Relaxed structures: BeNi on amorphous HfO2

The learned potential PET-MAD made the oxide and the electrode by melting and quenching. DFT then relaxed the atoms toward forces of 0.1 eV/Å.

A periodic stack of oxide and electrode (Be64Hf42Ni63O84), relaxed in r2SCAN:
253
Lattice="10.5 0 0 0 10.5 0 0 0 26.0023" pbc="T T T"
O 8.877 3.001 0.109
Hf 3.881 5.615 0.08
Hf 5.422 0.047 0.376
O 1.23 2.048 0.774
O 6.903 9.079 0.914
Hf 6.871 6.909 0.964
O 0.103 7.622 1.113
O 9.001 0.648 1.494
O 3.331 4.093 1.539
O 0.585 4.521 1.53
O 5.522 5.524 1.502
O 3.119 6.686 1.677
O 4.531 9.363 1.886
Hf 10.292 9.505 1.914
O 1.743 9.624 1.959
O 5.922 0.986 2.21
O 8.5 6.325 2.197
Hf 1.863 3.063 2.467
Hf 10.472 6.108 2.525
O 6.46 7.484 2.94
Hf 3.043 8.434 2.858
Hf 4.202 5.215 3.028
Hf 6.612 9.469 3.031
Hf 8.967 1.709 3.204
O 8.764 8.769 3.2
O 2.801 1.483 3.407
O 1.198 7.297 3.642
O 10.366 0.169 3.728
O 0.173 2.807 3.658
Hf 4.789 1.494 3.77
O 5.208 3.545 3.765
O 2.571 4.348 4.04
O 7.753 0.463 4.13
O 4.148 6.951 4.126
O 7.962 3.184 4.183
Hf 8.051 6.936 4.214
O 9.574 5.45 4.294
O 5.093 10.099 4.412
O 2.334 9.368 4.715
Hf 1.419 0.757 5.043
O 6.586 5.823 5.182
O 7.121 8.701 5.181
Hf 9.005 9.783 5.319
Hf 6.377 3.667 5.483
Hf 9.623 3.669 5.469
O 9.623 7.826 5.462
Hf 1.183 7.912 5.631
O 5.689 1.737 5.69
O 9.991 1.652 5.786
O 2.58 2.129 5.939
Hf 4.842 6.664 5.985
Hf 2.656 4.123 6.142
O 2.636 6.419 6.104
O 4.657 4.58 6.349
O 0.444 9.817 6.275
Hf 5.964 10.155 6.348
O 0.693 4.528 6.386
O 7.969 3.837 6.728
O 4.839 8.459 6.802
O 7.904 10.417 6.937
Be 2.444 6.476 7.643
Ni 10.201 2.039 7.724
Be 1.093 10.022 7.692
Ni 2.217 1.782 7.862
Be 0.619 4.086 7.891
Be 8.316 3.415 8.171
Be 4.137 8.438 8.251
Ni 4.174 5.139 8.358
Be 7.806 10.492 8.486
Ni 1.752 8.179 8.621
Be 4.56 1.382 8.869
Ni 3.079 10.289 8.899
Be 2.817 3.578 9.039
Ni 5.625 9.983 9.16
Be 6.005 4.573 9.441
Ni 1.597 5.384 9.376
Be 10.138 8.918 9.44
Ni 0.614 0.528 9.486
Be 3.275 6.763 9.548
Ni 0.839 2.851 9.632
Ni 9.826 6.563 9.595
Be 9.203 2.021 9.681
Be 9.823 4.375 9.654
Ni 5.512 6.9 9.73
Be 7.612 6.139 9.825
Ni 7.441 8.487 9.817
Ni 6.769 1.578 9.868
Be 2.687 1.672 10.16
Ni 4.66 2.996 10.244
Ni 7.84 3.749 10.287
Be 1.663 9.507 10.32
Ni 8.846 10.483 10.405
Be 4.046 5.037 10.547
Be 1.091 7.376 10.479
Ni 3.493 8.55 10.625
Ni 4.499 0.551 10.988
Be 9 7.911 11.012
Be 5.538 8.872 11.05
Ni 2.346 3.759 11.237
Be 0.625 5.16 11.32
Be 8.946 5.424 11.41
Be 0.039 1.179 11.551
Be 8.238 1.789 11.613
Ni 10 3.293 11.571
Ni 6.265 5.088 11.557
Ni 2.484 6.247 11.666
Be 4.651 6.835 11.693
Be 6.886 7.25 11.683
Ni 0.061 9.392 11.701
Ni 6.952 10.304 11.748
Be 6.069 2.701 11.837
Ni 2.166 0.324 11.901
Be 1.892 8.317 12.216
Be 3.569 2.266 12.251
Ni 10.399 6.97 12.302
Be 8.151 3.772 12.637
Be 3.764 9.515 12.634
Ni 4.26 4.517 12.778
Ni 8.299 8.441 12.931
Be 5.368 0.59 12.96
Ni 9.093 0.22 13.131
Ni 1.281 2.481 13.05
Be 1.832 4.759 13.21
Ni 7.856 5.919 13.196
Ni 5.713 8.583 13.294
Ni 7.167 1.845 13.546
Ni 10.14 4.791 13.494
Be 5.656 6.177 13.524
Ni 3.533 7.426 13.453
Be 0.779 0.51 13.648
Be 9.602 2.326 13.627
Be 6.445 4.142 13.788
Be 10.298 8.824 13.814
Be 4.962 2.585 13.941
Be 1.303 6.88 13.916
Ni 3.375 0.874 13.971
Be 7.162 10.039 13.985
Ni 1.926 9.218 14.155
Be 9.369 6.929 14.25
Ni 2.968 3.374 14.434
Be 7.168 7.587 14.641
Be 3.442 5.548 14.653
Be 4.005 9.247 14.783
Be 0.666 3.522 15.026
Ni 8.399 3.504 14.997
Ni 5.551 0.681 15.069
Be 8.395 0.833 15.166
Ni 5.071 7.07 15.338
Be 6.444 2.602 15.53
Ni 7.286 5.619 15.528
Be 2.638 7.471 15.491
Ni 8.584 9.052 15.483
Ni 0.142 10.201 15.547
Ni 5.027 4.322 15.569
Be 9.686 5.269 15.615
Ni 1.908 1.573 15.678
Be 5.879 9.103 15.662
Ni 1.407 5.524 15.753
Ni 0.259 7.686 15.798
Ni 10.012 1.93 15.987
Be 4.12 2.206 16.01
Be 2.226 9.73 16.245
Be 8.715 7.021 16.273
Ni 2.762 3.76 16.727
Ni 4.172 0.134 16.825
Ni 7.04 10.447 16.805
Be 8.11 2.059 16.894
Ni 6.85 7.802 16.929
Ni 3.575 5.927 16.962
Ni 4.004 8.374 16.989
Ni 6.973 3.919 17.143
Be 5.765 5.831 17.089
Be 0.912 2.948 17.176
Ni 9.43 3.963 17.172
Be 0.87 0.742 17.395
Ni 9.258 0.022 17.509
Be 5.831 1.59 17.469
Be 0.493 9.173 17.45
Ni 1.876 7.48 17.591
Be 10.494 5.923 17.86
Ni 9.312 8.034 17.922
Ni 2.737 1.74 18.017
Ni 8.109 5.897 18.016
Be 5.576 9.303 18.079
Ni 2.358 9.755 18.397
Hf 4.638 3.786 18.558
Be 4.273 7.098 18.619
Be 2.192 5.6 18.764
O 5.776 2.105 18.982
O 8.541 0.012 19.341
O 0.672 5.411 19.391
O 5.943 9.231 19.572
O 3.112 4.719 19.788
O 7.668 6.717 19.756
Hf 6.721 0.551 19.898
Hf 1.478 3.247 19.877
Hf 10.413 0.003 19.959
O 4.825 6.965 20.01
O 2.94 1.947 20.239
O 10.45 2.017 20.334
Hf 9.448 6.141 20.513
O 1.9 9.902 20.46
O 5.601 4.297 20.595
O 10.139 8.409 20.791
Hf 6.487 7.811 20.965
O 8.837 4.275 21.207
O 7.595 1.706 21.373
Hf 4.236 5.604 21.405
O 5.246 0.559 21.543
Hf 3.3 0.483 21.6
Hf 1.571 8.178 21.582
Hf 7.024 3.573 21.729
O 2.447 6.407 21.801
O 7.311 9.544 21.817
O 1.17 3.533 21.932
O 9.969 0.291 22.057
O 8.183 7.096 22.212
O 0.051 6.233 22.326
Hf 9.955 2.354 22.377
O 3.304 9.026 22.359
O 5.244 7.075 22.53
Hf 9.166 8.945 22.757
O 3.605 4.326 22.858
Hf 6.697 0.626 23.184
Hf 1.569 5.094 23.225
O 5.739 2.53 23.296
O 0.755 8.73 23.268
O 2.766 1.257 23.394
O 7.253 4.704 23.355
O 8.235 2.208 23.665
O 10.051 4.069 23.748
Hf 8.95 5.911 23.827
Hf 4.197 8.193 24.04
O 8.263 10.155 24.127
Hf 3.935 2.844 24.221
O 5.378 9.854 24.338
O 0.235 1.711 24.434
O 9.324 7.784 24.496
O 2.741 6.669 24.572
O 2.259 3.912 24.933
Hf 7.109 3.568 25.032
O 0.385 5.83 25.012
Hf 0.827 7.873 25.196
O 2.608 9.191 25.153
Hf 1.889 0.598 25.315
Hf 8.996 0.978 25.445
O 5.117 4.027 25.38
O 6.8 1.368 25.527
O 5.197 7.122 25.522
O 7.803 5.53 25.605
Hf 0.288 3.661 25.673
O 3.797 1.279 25.787
O 0.096 9.97 25.829

A periodic stack of oxide and electrode (Be64Hf42Ni63O84), relaxed in r2SCAN:
253
Lattice="10.5 0 0 0 10.5 0 0 0 25.8527" pbc="T T T"
O 0.661 0.978 0.01
Hf 7.672 0.405 0.215
O 4.483 1.095 0.291
O 6.487 9.337 0.334
O 9.346 7.929 0.41
O 7.047 2.2 0.757
O 0.925 5.703 0.911
Hf 2.333 7.451 0.931
O 3.619 9.059 0.975
O 4.489 3.331 1.446
O 9.132 10.465 1.548
O 9.515 3.218 1.742
O 7.031 7.168 1.715
O 2.328 1.077 1.762
O 4.015 6.603 1.815
Hf 5.351 8.38 1.806
Hf 0.256 1.417 1.971
O 1.179 8.522 2.146
O 6.44 4.711 2.357
Hf 9.705 8.458 2.406
Hf 4.234 1.39 2.505
O 5.7 10.225 2.629
Hf 7.586 3.05 2.719
Hf 0.076 4.758 2.666
O 9.279 6.376 2.737
Hf 4.305 4.796 2.778
O 2.072 5.303 3.333
O 0.8 2.839 3.405
O 6.081 1.97 3.545
O 0.332 0.182 3.587
Hf 7.235 6.204 3.562
O 3.536 3.06 3.658
O 8.563 1.515 3.864
O 5.716 7.851 3.859
O 8.3 9.001 3.889
O 3.405 0.248 4.094
O 8.252 4.374 4.119
Hf 6.986 0.175 4.216
O 0.246 7.984 4.335
O 5.308 5.258 4.513
O 2.932 7.825 4.532
Hf 1.783 9.601 4.518
O 0.226 4.817 4.845
Hf 2.09 3.388 4.928
Hf 1.522 6.41 5.072
Hf 10.009 1.121 5.324
O 8.069 6.668 5.394
Hf 4.651 8.414 5.464
O 5.5 10.32 5.602
O 1.725 1.569 5.703
Hf 9.222 8.369 5.787
O 2.792 5.125 5.937
O 8.283 0.006 5.997
O 0.304 9.833 6.036
Hf 8.971 4.906 6.079
O 4.105 2.924 6.218
O 9.561 2.817 6.287
O 2.961 9.515 6.343
Hf 3.793 0.984 6.367
Hf 4.916 4.777 6.412
O 10.455 6.721 6.452
O 6.91 4.336 6.744
O 5.007 6.914 6.689
Be 8.044 10.232 7.519
Be 9.684 2.741 7.807
Be 2.751 9.572 7.889
Be 10.331 6.839 7.974
Ni 0.146 9.914 8.031
Be 7.271 4.012 8.219
Be 5.043 7.211 8.225
Ni 8.875 8.411 8.539
Ni 9.439 4.884 8.646
Ni 6.508 9.002 8.693
Be 7.528 6.752 8.821
Ni 4.535 0.202 8.978
Ni 2.324 1.247 9.029
Be 2.647 3.741 9.098
Be 1.126 5.338 9.079
Ni 3.341 5.944 9.149
Be 6.632 0.805 9.383
Ni 0.55 3.256 9.361
Ni 8.644 0.153 9.514
Be 0.098 1.059 9.516
Be 5.388 5.044 9.463
Ni 1.309 7.437 9.49
Ni 3.735 8.451 9.494
Ni 8.525 2.686 9.603
Be 1.569 9.732 9.582
Be 4.111 2.154 10.029
Ni 7.579 5.023 10.101
Be 9.557 6.719 10.074
Ni 6.164 3.031 10.188
Ni 5.707 7.014 10.311
Be 7.65 8.227 10.387
Ni 10.126 9.007 10.504
Be 5.632 9.404 10.562
Be 9.629 4.301 10.757
Be 3.671 4.634 10.798
Be 3.442 0.068 10.95
Ni 2.225 2.778 10.978
Be 2.824 6.696 11.144
Ni 5.518 1.027 11.336
Be 7.683 1.561 11.291
Ni 1.204 4.967 11.32
Ni 2.026 8.703 11.342
Ni 1.327 0.487 11.357
Ni 10.323 2.339 11.478
Be 9.622 0.317 11.591
Be 5.957 4.601 11.642
Ni 7.547 9.965 11.618
Be 7.327 6.337 11.685
Be 0.558 7.149 11.693
Ni 4.224 8.397 11.794
Ni 8.034 3.54 12.013
Be 8.932 8.091 12.148
Ni 4.318 3.143 12.162
Ni 9.315 5.829 12.265
Ni 4.74 6.198 12.479
Ni 6.552 7.983 12.62
Be 0.504 9.351 12.675
Be 2.638 1.603 12.787
Be 2.938 5 12.823
Be 5.511 9.865 12.776
Be 9.971 3.797 12.946
Be 8.966 1.679 13.131
Ni 2.985 9.948 13.166
Be 4.706 1.206 13.31
Be 6.175 2.918 13.299
Ni 1.528 3.376 13.348
Be 2.258 7.699 13.314
Ni 7.045 5.18 13.523
Ni 9.014 9.817 13.548
Ni 0.543 0.988 13.62
Be 0.896 5.598 13.55
Ni 6.918 0.807 13.654
Ni 10.348 7.513 13.763
Be 4.577 8.259 13.878
Be 4.802 4.654 13.996
Be 8.127 7.22 14.065
Ni 8.103 3.13 14.389
Be 9.244 5.179 14.369
Ni 3.849 2.694 14.493
Be 5.916 6.724 14.541
Be 6.717 9.005 14.63
Ni 3.553 6.457 14.7
Ni 0.96 9.287 14.843
Be 2.556 0.707 14.852
Be 10.248 2.752 14.935
Be 2.535 4.498 14.905
Ni 4.786 10.315 14.937
Be 8.63 0.864 15.16
Be 3.035 8.92 15.21
Be 5.786 1.776 15.403
Be 1.394 6.967 15.42
Ni 6.102 3.92 15.551
Be 7.496 5.623 15.633
Ni 8.919 9.05 15.701
Be 0.275 0.569 15.83
Ni 1.795 2.518 15.777
Ni 0.612 4.776 15.802
Ni 9.483 6.726 15.817
Ni 4.925 8.076 16.094
Ni 8.915 4.185 16.333
Ni 6.787 10.414 16.267
Be 3.944 3.761 16.411
Be 5.118 5.832 16.439
Ni 7.694 2.173 16.609
Ni 7.146 7.488 16.636
Ni 3.843 1.471 16.657
Ni 2.761 5.635 16.84
Be 0.362 8.958 16.949
Ni 2.058 10.475 16.875
Be 4.088 9.799 17.007
Ni 2.491 8.099 17.051
Ni 10.309 2.23 17.159
Ni 9.028 0.179 17.396
Ni 0.598 6.761 17.494
Ni 5.616 2.746 17.573
Ni 6.936 4.858 17.64
Be 8.763 5.943 17.627
Be 1.838 3.368 17.821
Ni 9.141 8.074 17.912
Be 7.308 9.227 18.01
Be 4.224 7.115 18.092
Be 8.677 3.221 18.173
Ni 10.45 4.611 18.206
Ni 4.471 4.813 18.255
Be 0.483 0.264 18.37
Be 2.096 5.744 18.782
Be 7.193 6.896 18.762
Hf 7.198 1.243 19.08
O 5.215 1.923 19.335
O 1.965 2.839 19.314
O 6.643 9.758 19.325
Hf 3.209 1.246 19.356
O 4.545 7.553 19.611
O 8.474 2.819 19.689
O 1.071 0.41 19.834
O 5.095 4.485 20.004
Hf 0.089 2.401 20.191
O 10.301 4.59 20.24
Hf 8.267 4.902 20.194
O 2.154 5.766 20.309
O 7.145 6.801 20.324
Hf 5.253 9.126 20.544
O 3.739 10.236 20.535
Hf 4.045 5.951 20.797
O 9.668 7.743 20.836
O 9.474 0.893 21.208
Hf 0.092 9.56 21.223
O 6.629 1.201 21.251
Hf 5.388 2.929 21.338
O 3.518 2.273 21.5
O 7.161 3.983 21.537
Hf 0.494 6.245 21.473
O 1.595 8.1 21.541
O 0.873 2.512 22.103
O 8.975 5.654 22.149
Hf 7.922 7.481 22.116
O 6.229 8.83 22.273
O 4.22 4.6 22.364
O 8.861 9.366 22.48
O 3.997 7.192 22.596
Hf 7.971 0.815 22.654
O 1.483 5.144 22.882
Hf 2.585 3.289 22.991
O 6.579 6.086 23.138
O 0.776 10.007 23.135
O 8.826 2.526 23.404
Hf 2.329 8.225 23.435
O 6.04 2.879 23.496
Hf 7.623 4.285 23.488
O 0.235 7.236 23.588
Hf 0.249 1.662 23.965
O 2.426 1.573 24.124
Hf 4.632 5.766 24.092
O 3.744 9.559 24.097
O 6.627 0.352 24.189
O 7.905 8.024 24.229
Hf 5.677 9.08 24.236
Hf 9.893 8.871 24.511
O 9.116 0.306 24.598
O 0.716 3.487 24.657
O 3.749 3.996 24.716
Hf 0.507 5.407 24.778
O 2.7 6.644 24.842
O 8.943 5.332 24.897
O 6.341 4.78 25.246
O 5.482 7.288 25.273
O 1.444 8.867 25.322
Hf 5.273 2.872 25.476
Hf 2.64 0.245 25.695
Hf 7.514 6.649 25.658

A periodic stack of oxide and electrode (Be64Hf42Ni63O84), relaxed in r2SCAN:
253
Lattice="10.5 0 0 0 10.5 0 0 0 25.5531" pbc="T T T"
Hf 2.946 7.292 0.092
O 6.234 1.171 0.231
Hf 1.213 4.504 0.24
Hf 2.219 10.412 0.49
Hf 5.786 9.763 0.826
O 7.016 5.335 1.109
O 6.911 7.998 1.111
O 8.17 2.594 1.164
O 3.889 0.574 1.312
Hf 9.894 1.263 1.367
O 10.294 3.652 1.358
O 1.574 6.233 1.395
O 9.394 6.465 1.354
O 5.064 3.131 1.585
O 4.23 6.376 1.612
O 2.543 3.874 1.77
O 2.333 8.751 1.788
O 9.972 9.627 2.007
Hf 8.595 4.538 2.217
Hf 0.334 7.762 2.168
O 1.425 1.051 2.269
Hf 6.479 1.891 2.296
O 7.193 10.487 2.291
Hf 5.966 6.988 2.538
O 4.985 8.852 2.524
Hf 3.407 2.182 2.592
Hf 2.875 5.518 3.088
O 9.392 1.247 3.409
O 7.462 3.153 3.571
O 6.999 5.571 3.617
O 4.99 1.337 3.686
O 1.745 7.278 3.702
Hf 3.438 8.655 3.719
Hf 8.503 9.708 3.684
O 9.586 5.213 3.856
O 9.758 7.911 3.926
O 7.275 8.096 3.929
O 4.258 4.084 3.99
O 4.319 6.808 4.156
Hf 0.78 0.968 4.321
O 2.345 2.235 4.313
O 1.941 9.783 4.44
O 1.76 4.789 4.633
Hf 8.299 6.603 4.925
O 7.346 0.387 5.041
Hf 6.06 4.488 5.142
Hf 8.223 2.198 5.324
O 10.278 2.567 5.326
O 10.025 10.005 5.253
Hf 0.756 8.286 5.455
O 4.614 9.229 5.457
Hf 3.066 3.562 5.749
Hf 10.495 4.555 5.7
Hf 5.384 0.679 5.777
O 8.238 4.413 5.808
O 6.222 2.625 5.852
O 6.496 6.414 5.952
O 10.113 6.61 6.151
O 2.515 7.556 6.226
O 3.63 1.695 6.419
O 4.409 4.976 6.397
Hf 4.605 7.196 6.396
O 1.554 3.955 6.985
Ni 0.487 10.4 6.999
Be 2.575 0.843 7.149
Ni 9.919 2.06 7.285
Ni 4.629 9.481 7.593
Ni 7.257 6.614 7.74
Be 9.537 6.665 7.69
Be 2.449 8.142 7.67
Ni 8.653 4.249 7.765
Be 8.051 2.246 8.418
Be 1.155 3.479 8.4
Ni 4.511 5.112 8.356
Ni 6.585 0.15 8.532
Be 0.452 8.949 8.54
Be 9.042 0.317 8.583
Be 6.687 4.615 8.567
Be 6.306 8.303 8.671
Ni 2.517 10.064 8.74
Be 0.7 0.892 8.784
Be 4.387 0.95 8.861
Be 8.612 8.329 8.89
Ni 4.162 7.425 9.016
Ni 6.005 2.428 9.068
Be 10.132 5.064 9.096
Be 2.353 6.05 9.16
Ni 9.927 2.893 9.528
Be 3.184 3.839 9.54
Ni 0.199 7.08 9.631
Be 4.791 9.461 9.679
Ni 8.384 6.16 9.756
Be 2.103 8.14 9.771
Ni 6.008 6.075 9.981
Ni 1.937 2.046 10.084
Be 5.313 4.102 10.121
Ni 7.942 1.236 10.318
Ni 7.633 3.803 10.259
Ni 9.851 9.666 10.296
Ni 1.265 4.581 10.387
Ni 7.288 9.318 10.511
Be 1.469 10.309 10.618
Be 5.859 0.671 10.661
Be 10.182 1.222 10.702
Ni 4.297 2.379 10.743
Ni 3.569 0.188 10.813
Be 5.573 7.947 10.785
Ni 3.739 5.551 10.905
Be 9.569 4.327 11.054
Be 8.968 7.883 11.074
Be 1.698 6.508 11.296
Ni 3.477 8.255 11.345
Be 6.483 2.667 11.702
Be 0.652 2.871 11.747
Be 2.763 3.618 11.744
Ni 0.98 8.453 11.687
Ni 9.983 6.2 11.892
Ni 7.137 6.973 11.891
Be 8.765 0.112 11.97
Be 5.899 4.92 11.978
Ni 8.966 2.435 12.193
Ni 5.309 9.546 12.232
Ni 0.474 0.322 12.44
Ni 2.505 1.59 12.472
Ni 8.016 4.81 12.52
Be 4.935 6.898 12.502
Be 4.653 1.063 12.555
Be 2.581 9.87 12.602
Be 7.374 9.023 12.718
Ni 6.916 0.838 12.858
Ni 1.459 4.918 12.934
Ni 4.607 3.231 13.036
Ni 9.561 8.818 12.971
Be 3.768 5.116 13.09
Be 9.957 4.285 13.189
Ni 2.719 7.012 13.198
Be 0.616 7.134 13.363
Be 8.415 6.869 13.609
Be 4.037 8.606 13.646
Ni 0.737 2.642 13.918
Ni 6.871 3.196 13.962
Ni 6.155 5.563 14.033
Ni 9.393 0.644 14.056
Ni 6.111 7.899 14.134
Be 9.004 2.702 14.331
Ni 1.502 8.912 14.252
Be 1.324 0.615 14.417
Be 2.97 2.246 14.366
Be 5.84 10.01 14.437
Ni 3.705 0.117 14.493
Be 5.31 1.727 14.486
Be 4.168 6.436 14.62
Ni 10.145 5.835 14.737
Be 8.168 4.797 14.799
Ni 7.985 9.379 14.782
Ni 2.698 4.314 14.933
Be 9.78 8.024 14.917
Be 7.491 1.273 14.969
Be 4.873 4.276 15.221
Be 1.849 6.746 15.318
Be 10.382 3.832 15.554
Ni 3.556 8.21 15.696
Ni 7.907 6.93 15.754
Ni 10.306 9.826 15.886
Ni 10.312 1.695 16.034
Be 5.658 6.762 16.034
Be 1.717 2.709 16.148
Be 6.249 2.826 16.102
Ni 3.996 2.384 16.16
Ni 2.188 0.566 16.34
Ni 5.838 0.728 16.325
Ni 8.42 3.096 16.338
Be 1.635 8.889 16.427
Ni 6.319 8.83 16.525
Ni 6.781 4.855 16.603
Ni 1.23 5.136 16.584
Be 9.14 5.32 16.705
Ni 3.748 5.804 16.697
Ni 0.029 7.318 16.684
Be 4.197 9.972 16.67
Ni 8.244 0.408 16.779
Be 8.616 8.712 16.786
Be 4.935 3.949 17.547
Be 1.99 6.915 17.627
Be 4.434 7.831 17.596
Be 0.278 0.248 17.681
Be 6.948 6.829 17.681
Ni 6.829 2.169 18.022
Ni 4.349 1.104 18.101
Be 6.403 10.371 18.3
O 4.373 4.134 18.992
O 0.707 0.048 19.136
O 1.424 7.081 19.121
O 4.107 7.957 19.102
O 6.829 6.597 19.207
O 1.642 3.23 19.394
O 9.778 5.131 19.461
O 6.276 9.759 19.748
Hf 7.923 4.825 19.85
Hf 1.227 5.092 19.821
Hf 4.644 6.053 19.787
O 7.551 2.66 19.884
O 9.162 8.713 19.917
O 3.902 1.096 19.998
Hf 5.41 2.714 20.022
Hf 0.606 8.663 19.987
Hf 1.791 1.486 20.126
Hf 4.35 9.493 20.382
Hf 7.408 8.15 20.513
O 5.972 4.753 20.82
O 3.051 5.629 20.915
O 2.248 9.54 21.064
O 0.055 1.741 21.309
O 5.263 7.654 21.312
O 8.084 6.394 21.504
Hf 8.655 2.131 21.647
O 8.299 4.039 21.809
O 0.752 5.036 21.807
O 0.414 7.793 21.892
O 2.472 2.026 22.024
O 5.533 2.283 21.958
O 7.332 8.862 22.335
O 4.626 10.007 22.39
Hf 6.635 5.014 22.809
Hf 9.843 6.157 22.832
O 7.687 0.939 22.931
Hf 4.101 1.416 22.969
Hf 2.59 5.312 22.983
Hf 1.636 8.962 23.074
O 0 10.237 23.115
O 4.566 4.739 23.154
Hf 5.469 8.379 23.334
Hf 0.846 1.771 23.41
O 3.07 7.366 23.405
O 9.475 2.535 23.626
Hf 8.607 9.674 23.729
O 2.501 0.219 23.913
O 1.625 3.555 24.037
O 6.26 6.63 24.038
O 8.499 5.308 24.064
O 9.19 7.799 24.162
O 6.555 3.647 24.348
O 0.854 5.969 24.26
O 6.721 9.364 24.602
Hf 7.72 2.039 24.723
O 4.027 2.404 24.657
O 3.174 5.298 25.102
O 1.44 8.654 25.105
O 4.332 8.747 25.229
Hf 4.789 4.022 25.302
O 8.856 0.405 25.376
Hf 7.936 6.721 25.424
O 0.821 1.318 25.459
